Relaxed structures from a DFT study of an adatom of S on free-standing monolayer PdS2 (pentagonal)

They can include metastable forms and reference structures, such as a clean host or a free molecule. Learned potentials proposed many of the starting structures, and made any amorphous part.

A slab (Pd24S49, charge -1, net moment 1 μB), relaxed in HSE06:
73
Lattice="16.2796 11.0471 0 -16.2796 11.0471 0 0 0 17" pbc="T T F"
S -6.571 6.746 6.808
S -8.157 9.504 6.782
S -6.537 12.302 6.817
S 8.102 15.002 6.864
S -2.69 9.505 6.965
S 4.261 12.237 7.043
S 9.712 12.239 7.037
S -1.115 12.287 7.01
S 2.678 15.018 7.011
S -8.148 15.071 6.964
S -2.704 15.084 7.036
S 4.239 17.801 6.973
S -2.698 3.966 7.131
S 9.711 6.767 7.06
S 8.113 9.489 7.084
S -11.999 12.314 7.079
S -13.631 9.509 7.163
S 2.671 9.455 7.205
S -1.135 17.86 7.224
S -1.079 6.721 7.25
S 4.185 6.692 7.367
Pd -6.013 8.906 7.438
S 13.6 9.57 7.381
Pd -8.716 6.13 7.456
Pd -8.676 11.651 7.46
Pd -3.282 11.666 7.549
Pd -3.3 6.146 7.633
Pd -11.434 8.89 7.581
Pd 7.55 11.655 7.645
Pd -5.994 14.435 7.552
Pd 4.838 14.41 7.593
Pd 10.238 14.426 7.574
S -1.105 1.293 7.71
S 2.633 3.906 7.732
Pd 7.567 6.146 7.707
Pd 2.121 11.646 7.718
Pd -0.575 14.436 7.681
Pd 2.123 17.164 7.715
Pd 4.895 3.371 7.804
Pd -0.593 8.917 7.762
Pd 4.826 8.873 7.822
Pd 10.261 8.904 7.751
Pd -3.297 17.207 7.756
Pd 12.964 11.701 7.989
Pd -0.55 19.968 8.006
S -5.486 5.552 8.124
S -9.246 8.287 8.08
S -5.452 11.054 8.083
Pd -14.06 11.627 8.101
Pd 2.081 6.113 8.173
S -3.896 8.31 8.172
S -10.785 11.039 8.171
S -9.206 13.778 8.205
S -3.863 13.804 8.204
S 7 13.832 8.192
S 5.437 16.575 8.157
S -0.044 11.088 8.336
S 5.414 11.056 8.316
S 1.576 13.809 8.293
S -5.458 16.555 8.293
S -3.944 2.848 8.376
Pd -0.817 3.483 8.44
S 7.005 8.286 8.381
S 10.764 11.064 8.401
S -0.01 16.56 8.397
S 1.635 19.293 8.45
S 5.477 5.498 8.479
S 1.518 8.336 8.532
S -3.895 19.325 8.471
S -0.166 5.674 8.816
S 0.015 22.068 8.845
S 2.322 2.598 9.354
S 0.604 3.174 10.218

A slab (Pd24S49, charge -1, net moment 1 μB), relaxed in HSE06:
73
Lattice="16.2796 11.0471 0 -16.2796 11.0471 0 0 0 17" pbc="T T F"
S 9.713 6.742 6.837
S -8.173 15.02 6.838
S -2.715 15.071 6.833
S 4.267 6.734 6.901
S 2.688 9.528 6.908
S -6.586 12.239 6.882
S -1.134 12.282 6.871
S 4.305 12.292 6.923
S 2.71 15.081 6.94
S 8.155 9.537 7.038
S -8.155 9.461 7.106
S -2.727 9.495 7.066
S -12.039 12.255 7.093
S 4.304 17.818 7.118
S -1.144 17.892 7.058
S 2.656 3.975 7.151
S -13.608 9.528 7.169
S -1.148 6.726 7.312
S 8.211 15.043 7.31
S -6.493 6.699 7.416
S 13.526 9.626 7.4
S 9.791 12.222 7.449
Pd -6.015 14.412 7.44
Pd 7.561 6.127 7.477
Pd 4.838 8.893 7.517
Pd -3.279 11.689 7.53
Pd 2.144 11.691 7.521
Pd -0.582 14.444 7.498
Pd 4.845 3.377 7.617
Pd -8.718 11.652 7.605
Pd 4.842 14.425 7.637
Pd -3.291 17.191 7.57
Pd 2.166 6.17 7.712
Pd 10.26 8.818 7.723
Pd -0.559 8.924 7.689
Pd 7.565 11.65 7.749
Pd 2.133 17.199 7.665
Pd -11.44 8.916 7.765
Pd -6.007 8.926 7.795
S -1.306 1.296 7.853
Pd -8.706 6.132 7.888
Pd -14.153 11.667 7.868
Pd -0.591 19.981 7.9
S -3.857 13.846 8.075
S 1.561 13.836 8.15
S -5.464 16.544 8.084
S -2.704 4.039 8.173
S 5.429 5.54 8.154
Pd -3.248 6.252 8.158
S 6.967 8.257 8.166
S 5.375 11.035 8.191
S -5.431 11.125 8.206
S -0.002 11.108 8.17
S -9.262 13.828 8.155
S -0.027 16.569 8.22
Pd -0.497 3.439 8.26
S 1.617 8.356 8.256
S -10.847 11.078 8.336
S -9.296 8.312 8.415
S 6.944 13.799 8.375
Pd 10.24 14.376 8.369
S 5.393 16.562 8.375
S -3.89 19.243 8.405
S 1.576 19.315 8.411
S -3.846 8.436 8.47
Pd 12.85 11.54 8.546
S 1.688 2.783 8.563
S 0.103 5.64 8.587
S 10.651 10.829 8.723
S -16.23 11.013 8.715
S -5.406 5.629 8.833
S 11.859 13.223 9.862
S -3.031 3.613 10.167

A slab (Pd24S49, charge -2), relaxed in r2SCAN+rVV10:
73
Lattice="16.2222 11.0517 0 -16.2222 11.0517 0 0 0 17" pbc="T T F"
S 9.698 6.759 6.82
S -6.52 12.259 6.838
S -8.128 15.048 6.836
S -2.706 15.025 6.845
S -1.16 1.277 6.865
S -2.715 4.023 6.877
S 2.662 4.013 6.872
S -1.128 6.759 6.89
S 4.267 6.778 6.879
S -13.546 9.518 6.901
S -2.722 9.506 6.912
S 13.503 9.514 6.88
S -11.947 12.289 6.858
S -1.116 12.275 6.903
S -1.116 17.804 6.853
S -6.521 6.73 7.001
S -8.127 9.504 6.959
S 2.662 9.548 6.965
S 8.096 9.552 6.958
S 4.272 12.298 7.007
S 9.714 12.284 7.025
S 2.667 15.057 6.979
S 4.283 17.809 6.984
S 8.083 15.056 7.089
Pd -0.571 3.409 7.534
Pd 4.823 3.397 7.493
Pd 7.533 6.145 7.48
Pd 2.104 6.159 7.54
Pd 10.247 8.895 7.544
Pd -14.106 11.692 7.5
Pd -8.681 11.676 7.517
Pd -3.271 11.664 7.529
Pd -5.983 14.423 7.471
Pd -3.269 17.176 7.481
Pd -0.579 19.958 7.509
Pd -3.268 6.156 7.572
Pd -11.399 8.926 7.583
Pd -5.98 8.896 7.598
Pd -0.576 8.907 7.568
Pd 4.818 8.918 7.574
Pd 12.962 11.639 7.627
Pd 2.105 11.699 7.622
Pd 7.528 11.688 7.647
Pd -0.578 14.434 7.554
Pd 2.106 17.219 7.588
Pd -8.698 6.153 7.67
Pd 4.811 14.45 7.671
Pd 10.233 14.438 7.737
S -0.028 0.022 8.118
S 5.381 5.551 8.145
S -9.243 13.838 8.115
S -3.826 13.822 8.143
S -5.431 16.585 8.101
S 1.57 2.779 8.168
S -0.034 5.55 8.209
S -3.808 8.304 8.24
S 1.569 8.298 8.245
S 6.973 8.283 8.169
S -10.843 11.095 8.172
S -5.425 11.074 8.166
S -0.041 11.058 8.226
S -0.044 16.594 8.185
S -3.812 19.316 8.15
S 1.573 19.373 8.226
S -3.828 2.745 8.331
S -5.394 5.56 8.315
S -9.256 8.327 8.26
S 10.792 11.033 8.275
S 5.365 11.061 8.279
S 1.56 13.845 8.285
S 6.948 13.828 8.327
S 5.362 16.617 8.317
S -3.326 3.133 10.18

A slab (Pd24S49, charge -2), relaxed in r2SCAN+rVV10:
73
Lattice="16.2222 11.0517 0 -16.2222 11.0517 0 0 0 17" pbc="T T F"
S -13.451 9.57 6.362
S -11.91 12.302 6.382
S 2.668 4.007 6.451
S 4.285 6.788 6.488
S -6.514 12.274 6.543
S -8.104 15.064 6.51
S -1.141 6.734 6.567
S 9.72 6.764 6.621
S -8.148 9.49 6.628
S -2.728 9.512 6.605
S 2.678 9.548 6.575
S 8.113 9.547 6.612
S -2.721 3.955 6.655
S -6.571 6.748 6.656
S -1.128 12.281 6.68
S 4.245 12.341 6.721
S 9.697 12.286 6.701
S 8.074 15.055 6.702
S -1.081 1.157 6.756
S 13.587 9.488 6.839
S -2.685 15.059 6.79
S 2.628 15.097 6.943
S 4.06 17.879 6.927
S -1.065 17.743 7.049
Pd 4.831 3.398 7.069
Pd 2.143 6.151 7.135
Pd -14.019 11.685 7.095
Pd 7.544 6.159 7.173
Pd -0.578 8.884 7.229
Pd 4.829 8.922 7.196
Pd -8.681 11.677 7.154
Pd -5.987 14.427 7.233
Pd -0.551 3.356 7.263
Pd -3.278 6.126 7.257
Pd -8.727 6.162 7.331
Pd -5.992 8.902 7.261
Pd 10.249 8.907 7.312
Pd -11.405 8.967 7.27
Pd -3.286 11.654 7.277
Pd 2.111 11.659 7.34
Pd 7.534 11.682 7.308
Pd 10.237 14.437 7.335
Pd 12.977 11.648 7.41
Pd 4.804 14.467 7.428
Pd -0.585 14.388 7.507
Pd -3.279 17.183 7.464
S -9.264 13.83 7.749
Pd -0.531 19.902 7.69
S 1.631 2.772 7.798
S 0.017 5.519 7.829
S 5.384 5.543 7.765
S 1.583 8.28 7.837
S 6.972 8.294 7.845
S -10.85 11.135 7.762
S -5.424 5.542 7.94
S -3.836 8.283 7.893
S -0.038 11.01 7.938
S -5.448 11.058 7.878
S 5.385 11.051 7.925
Pd 2.031 17.183 7.862
S -3.828 2.769 7.979
S -9.272 8.324 7.973
S -16.058 11.046 7.996
S 10.802 11.052 7.995
S -3.873 13.79 7.962
S 6.975 13.828 7.993
S -5.473 16.566 7.953
S 5.358 16.636 8.048
S 1.568 13.753 8.142
S -3.856 19.346 8.051
S -0.114 16.462 8.394
S 1.421 19.235 8.833
S 0.661 18.863 10.638

A slab (Pd24S49, charge -2), relaxed in r2SCAN+rVV10:
73
Lattice="16.2222 11.0517 0 -16.2222 11.0517 0 0 0 17" pbc="T T F"
S -1.147 12.285 6.628
S 2.714 15.034 6.645
S -2.742 9.486 6.813
S 4.325 12.24 6.772
S -2.764 15.112 6.847
S 4.266 17.845 6.769
S 2.725 9.444 6.91
S -8.162 9.536 6.919
S -6.595 12.325 6.93
S 8.147 15.019 6.946
S -6.505 6.745 6.959
S -1.141 17.883 6.996
S -1.094 6.686 7.103
S -13.614 9.55 7.149
S 9.649 6.774 7.191
S 8.104 9.511 7.202
S 9.745 12.269 7.225
S -8.211 15.073 7.224
S 4.257 6.669 7.308
Pd 2.147 11.647 7.343
Pd -0.597 14.426 7.328
Pd -3.283 11.67 7.38
Pd 4.832 14.422 7.387
Pd 2.141 17.148 7.432
S -2.636 3.926 7.509
Pd -8.694 6.14 7.495
Pd -5.998 8.928 7.539
Pd -0.605 8.915 7.508
S 13.548 9.604 7.492
S -12.103 12.34 7.542
Pd -11.423 8.888 7.594
Pd -6.007 14.444 7.648
Pd 4.834 8.888 7.725
Pd -8.715 11.677 7.676
Pd 7.533 11.693 7.702
Pd -3.286 17.21 7.677
Pd -3.283 6.135 7.757
Pd 10.241 14.449 7.825
S -0.947 1.232 7.926
S 2.58 3.95 7.859
Pd 7.502 6.167 7.917
Pd 10.239 8.909 7.892
S 1.579 13.804 7.9
Pd 2.099 6.207 8.02
S -0.032 11.112 7.951
S 5.361 16.574 8.027
Pd -0.553 19.899 7.998
S -5.411 11.086 8.126
S -3.815 13.809 8.093
S 0.001 16.524 8.089
Pd 4.8 3.39 8.213
S -9.236 8.265 8.188
S -3.842 8.346 8.175
S 5.349 11.089 8.195
Pd 12.975 11.709 8.224
S 6.949 13.862 8.219
S 1.547 8.42 8.302
S -5.462 5.599 8.368
S -10.786 10.969 8.417
S -5.41 16.559 8.371
S 1.645 19.198 8.352
Pd -0.574 3.469 8.53
S 6.966 8.346 8.523
Pd -14.03 11.389 8.529
S -9.209 13.773 8.532
S -3.852 19.295 8.545
S 10.762 11.06 8.591
S -3.911 2.827 8.732
S 5.391 5.569 8.691
S -0.098 5.76 8.682
S -0.005 21.894 9.085
S 1.496 3.444 9.679
S 2.243 1.743 10.372

A slab (Pd24S49, charge -2), relaxed in r2SCAN+rVV10:
73
Lattice="16.2222 11.0517 0 -16.2222 11.0517 0 0 0 17" pbc="T T F"
S -8.144 9.519 6.728
S -6.527 6.743 6.766
S -6.525 12.313 6.755
S 2.668 15.018 6.844
S 8.067 15.011 6.825
S 4.237 17.817 6.793
S -2.68 9.492 6.892
S 4.266 12.228 6.947
S -1.088 12.274 6.854
S -2.706 15.09 6.922
S 9.681 6.784 7.044
S -8.151 15.091 6.951
S 2.667 9.436 7.146
S -13.605 9.548 7.054
S 8.071 9.506 7.133
S 9.7 12.246 7.056
S -12.024 12.328 7.097
S -1.108 17.869 7.07
S -2.691 3.957 7.156
S -1.046 6.695 7.183
S 4.175 6.685 7.349
Pd -8.71 6.144 7.381
Pd -5.998 8.911 7.395
S 13.557 9.586 7.379
Pd -8.676 11.679 7.425
Pd -11.407 8.903 7.485
Pd -3.262 11.663 7.452
Pd -5.985 14.441 7.507
Pd -0.573 14.428 7.542
Pd 4.815 14.42 7.493
S -1.03 1.28 7.636
S 2.583 3.902 7.649
Pd -3.285 6.135 7.618
Pd 2.121 11.643 7.619
Pd 10.197 14.438 7.603
Pd 2.136 17.171 7.55
Pd 7.515 6.15 7.724
Pd -0.592 8.9 7.703
Pd 7.512 11.686 7.66
Pd -3.274 17.204 7.673
Pd 4.855 3.377 7.81
Pd 4.814 8.874 7.819
Pd 10.227 8.912 7.776
Pd -0.533 19.951 7.938
S -9.217 8.29 8.043
S -5.437 11.068 8.031
Pd 12.951 11.704 8.004
S 5.381 16.589 8.048
S -5.481 5.579 8.147
Pd 2.06 6.109 8.141
S -3.877 8.315 8.135
Pd -14.031 11.611 8.058
S -3.836 13.804 8.116
S -10.771 11.02 8.154
S -0.05 11.094 8.234
S -9.186 13.782 8.21
S 1.59 13.817 8.18
S 6.968 13.866 8.195
S 0.003 16.559 8.25
S 5.37 11.069 8.299
S -5.429 16.564 8.266
S -3.929 2.848 8.419
Pd -0.807 3.447 8.441
S 10.739 11.08 8.44
S 1.663 19.284 8.365
S 5.432 5.493 8.515
S 1.53 8.34 8.524
S 6.987 8.295 8.453
S -3.867 19.312 8.453
S -0.163 5.66 8.776
S 0.05 22.048 8.802
S 2.271 2.53 9.331
S 0.592 3.065 10.272

A slab (Pd24S49, charge -2), relaxed in HSE06:
73
Lattice="16.2796 11.0471 0 -16.2796 11.0471 0 0 0 17" pbc="T T F"
S -6.551 6.753 6.694
S -8.144 9.514 6.686
S 8.125 14.99 6.718
S -6.546 12.31 6.769
S 4.238 17.81 6.801
S 4.259 12.215 6.937
S 9.725 12.236 6.929
S -8.156 15.064 6.94
S 9.703 6.765 7.021
S -2.679 9.515 7.012
S 8.118 9.469 7.02
S -1.108 12.298 7.043
S 2.661 15.03 6.957
S -12.024 12.313 7.133
S -2.708 15.096 7.057
S -2.667 3.98 7.196
S -13.647 9.56 7.182
S -1.129 17.883 7.231
Pd -8.709 6.125 7.288
S -1.059 6.735 7.339
S 2.66 9.449 7.269
S 4.173 6.679 7.4
Pd -6.012 8.912 7.372
S 13.601 9.585 7.417
Pd -8.683 11.653 7.402
Pd -11.45 8.881 7.495
Pd 7.559 11.651 7.529
Pd -6.001 14.441 7.527
Pd 4.826 14.398 7.462
Pd 10.245 14.429 7.482
Pd -3.306 6.165 7.643
Pd -3.297 11.687 7.551
Pd 2.134 17.18 7.637
Pd 7.563 6.144 7.68
Pd 10.261 8.909 7.708
Pd 2.123 11.652 7.711
Pd -0.574 14.454 7.69
S -1.079 1.322 7.764
Pd -0.593 8.934 7.842
Pd 4.82 8.862 7.827
Pd -3.311 17.232 7.751
Pd 4.88 3.36 7.865
S 2.632 3.914 7.862
S -9.238 8.268 7.944
S -5.503 5.553 8.028
S -5.469 11.054 8.027
Pd 12.959 11.724 7.977
S 7.014 13.834 8.046
S 5.438 16.577 7.965
Pd -0.546 19.982 8.032
S -10.773 11.009 8.141
S -3.908 8.323 8.189
S 5.426 11.067 8.217
Pd -14.059 11.624 8.154
S -9.19 13.766 8.189
S -3.865 13.818 8.219
Pd 2.066 6.115 8.285
S 7.028 8.292 8.349
S 10.763 11.074 8.309
S 1.587 13.832 8.264
S -5.469 16.559 8.252
S -3.958 2.861 8.385
S -0.037 11.121 8.377
S 0.015 16.586 8.374
S 1.638 19.301 8.435
Pd -0.815 3.498 8.538
S 5.487 5.5 8.491
S -3.899 19.34 8.493
S 1.519 8.352 8.616
S -0.181 5.701 8.919
S -16.227 11.034 8.873
S 2.301 2.546 9.422
S 0.593 3.111 10.314

A slab (Pd24S49, charge -1, net moment 1 μB), relaxed in HSE06:
73
Lattice="16.2796 11.0471 0 -16.2796 11.0471 0 0 0 17" pbc="T T F"
S -13.576 9.512 6.823
S -11.985 12.289 6.832
S -6.564 12.268 6.832
S -8.155 15.045 6.838
S -2.718 15.018 6.805
S 2.702 15.032 6.85
S -1.143 17.8 6.833
S -1.133 1.264 6.902
S 2.692 4 6.891
S -1.14 6.746 6.934
S 4.281 6.757 6.895
S 9.703 6.756 6.855
S -8.148 9.506 6.876
S -2.724 9.502 6.889
S 2.698 9.516 6.91
S 13.553 9.491 6.875
S -1.133 12.263 6.855
S 4.289 12.272 6.927
S 4.296 17.801 6.864
S -2.733 4.007 6.997
S -6.551 6.74 6.966
S 8.129 9.534 6.95
S 8.125 15.041 6.982
S 9.726 12.266 7.055
Pd -6.003 14.425 7.449
Pd 4.852 3.387 7.486
Pd 2.137 6.149 7.543
Pd 7.557 6.143 7.497
Pd -11.429 8.913 7.478
Pd -6.003 8.912 7.532
Pd -0.577 8.904 7.535
Pd 4.846 8.903 7.542
Pd 10.28 8.892 7.544
Pd -14.129 11.661 7.468
Pd -8.713 11.667 7.47
Pd -3.286 11.662 7.479
Pd 2.134 11.67 7.526
Pd -0.574 14.421 7.461
Pd 4.842 14.433 7.538
Pd -3.295 17.165 7.458
Pd 2.143 17.189 7.468
Pd -0.572 19.941 7.468
Pd -0.563 3.39 7.574
Pd -8.723 6.151 7.56
Pd -3.283 6.16 7.595
Pd 7.549 11.685 7.613
Pd 13.01 11.64 7.655
Pd 10.277 14.454 7.69
S 0.01 0.006 8.094
S 5.413 5.53 8.14
S -9.29 8.315 8.146
S -10.864 11.068 8.096
S -5.439 11.074 8.116
S -0.018 11.063 8.143
S -9.275 13.819 8.095
S -3.85 13.817 8.072
S 1.569 13.83 8.122
S -5.445 16.569 8.09
S -0.009 16.577 8.082
S -3.836 19.301 8.111
S 1.586 19.342 8.093
S 1.589 2.76 8.151
S -0.002 5.546 8.206
S -3.853 8.32 8.18
S 1.571 8.3 8.175
S 6.994 8.283 8.166
S 5.39 11.05 8.205
S 6.971 13.837 8.223
S 5.398 16.595 8.158
S -3.881 2.773 8.333
S -5.434 5.576 8.285
S 10.798 11.012 8.298
S -3.547 3.235 10.195

A slab (Pd24S49), relaxed in rev-vdW-DF2:
73
Lattice="16.3053 11.1023 0 -16.3053 11.1023 0 0 0 17" pbc="T T F"
S -2.718 4.029 6.88
S -1.136 6.802 6.92
S 8.132 9.554 6.947
S 4.291 12.343 6.946
S 9.738 12.338 6.947
S -1.134 1.233 6.952
S 2.705 4.013 6.975
S -6.578 6.795 6.984
S 4.298 6.786 6.974
S 9.729 6.777 6.984
S -13.604 9.568 6.994
S -8.173 9.569 7.01
S -2.737 9.575 6.963
S 2.699 9.566 6.955
S 13.564 9.552 6.975
S -12.006 12.341 7.003
S -6.578 12.338 7.018
S -1.144 12.345 6.981
S -8.173 15.108 7.011
S -2.742 15.113 6.999
S 2.692 15.122 6.972
S 8.129 15.124 6.962
S -1.143 17.889 6.989
S 4.293 17.897 6.986
Pd -0.58 3.404 7.585
Pd -8.733 6.174 7.644
Pd -3.293 6.17 7.566
Pd 2.135 6.176 7.614
Pd 7.571 6.171 7.645
Pd -6.012 8.949 7.645
Pd 10.284 8.943 7.624
Pd -0.579 8.953 7.608
Pd 4.855 8.95 7.615
Pd -14.17 11.728 7.641
Pd -3.296 11.725 7.649
Pd 2.139 11.725 7.616
Pd 7.575 11.719 7.59
Pd 13.016 11.711 7.633
Pd -0.581 14.5 7.644
Pd 4.851 14.499 7.613
Pd 10.284 14.506 7.628
Pd -3.301 17.273 7.649
Pd 2.136 17.278 7.64
Pd -0.584 20.051 7.638
Pd 4.855 3.399 7.657
Pd -11.451 8.949 7.656
Pd -8.735 11.724 7.676
Pd -6.016 14.497 7.669
S -0.03 5.562 8.242
S -3.886 2.76 8.25
S 1.565 2.788 8.279
S -5.437 5.565 8.286
S 5.412 5.563 8.303
S -9.295 8.328 8.315
S -3.848 8.32 8.264
S 1.575 8.334 8.267
S 7.011 8.338 8.276
S -10.894 11.107 8.323
S -5.446 11.102 8.319
S -0.015 11.106 8.282
S 5.42 11.112 8.255
S 10.841 11.101 8.272
S 16.28 11.115 8.284
S -9.298 13.885 8.33
S -3.856 13.881 8.319
S 1.579 13.882 8.285
S 7.008 13.876 8.256
S -5.456 16.66 8.311
S -0.018 16.659 8.301
S 5.413 16.654 8.289
S -3.865 19.433 8.295
S 1.572 19.437 8.299
S -3.481 3.139 10.12

A slab (Pd24S49, charge -1, net moment 1 μB), relaxed in rev-vdW-DF2:
73
Lattice="16.3053 11.1023 0 -16.3053 11.1023 0 0 0 17" pbc="T T F"
S -6.578 6.804 6.789
S -8.177 9.584 6.813
S 8.104 15.099 6.817
S -6.555 12.378 6.894
S 4.255 17.905 6.889
S -2.697 9.571 6.978
S 4.273 12.303 7.007
S 9.735 12.312 6.985
S -1.111 12.354 7.016
S 2.675 15.104 6.96
S -8.17 15.154 7.034
S -2.693 4.004 7.051
S 9.73 6.806 7.101
S 8.121 9.545 7.096
S -13.664 9.591 7.097
S -12.047 12.374 7.147
S -2.717 15.16 7.065
S -1.062 6.769 7.186
S 2.681 9.506 7.189
S -1.123 17.945 7.171
S 13.627 9.619 7.328
Pd -8.743 6.177 7.44
S 4.2 6.733 7.36
Pd -6.025 8.961 7.482
Pd -8.71 11.73 7.548
Pd 10.254 14.509 7.54
S -1.047 1.305 7.567
Pd -3.298 6.18 7.604
Pd -11.457 8.946 7.574
Pd -3.287 11.731 7.61
Pd 7.562 11.731 7.644
Pd -6.006 14.515 7.644
Pd 4.842 14.492 7.568
S 2.618 3.929 7.653
Pd 2.132 11.707 7.724
Pd -0.571 14.509 7.7
Pd 2.146 17.264 7.668
Pd 7.567 6.185 7.777
Pd 4.84 8.925 7.846
Pd -0.59 8.963 7.772
Pd 10.284 8.963 7.772
Pd -3.293 17.297 7.782
Pd 4.893 3.394 7.856
Pd 13.017 11.762 7.919
Pd -0.542 20.062 7.965
S -5.495 5.585 8.134
Pd 2.079 6.136 8.149
S -9.27 8.326 8.129
Pd -14.092 11.675 8.07
S 5.429 16.664 8.147
S -3.895 8.341 8.212
S -5.464 11.106 8.187
S 7.016 13.918 8.205
S -3.936 2.862 8.332
S -10.819 11.068 8.275
S 5.421 11.123 8.345
S -9.23 13.854 8.324
S -3.86 13.875 8.299
S 1.598 13.886 8.319
Pd -0.814 3.483 8.363
S -0.037 11.143 8.383
S 10.807 11.146 8.39
S -5.458 16.653 8.384
S 0.011 16.652 8.399
S 1.651 19.4 8.442
S 7.025 8.344 8.46
S -3.888 19.435 8.492
S 5.465 5.528 8.554
S 1.533 8.367 8.563
S -0.167 5.688 8.781
S -16.263 11.076 8.791
S 2.278 2.547 9.331
S 0.546 3.097 10.211
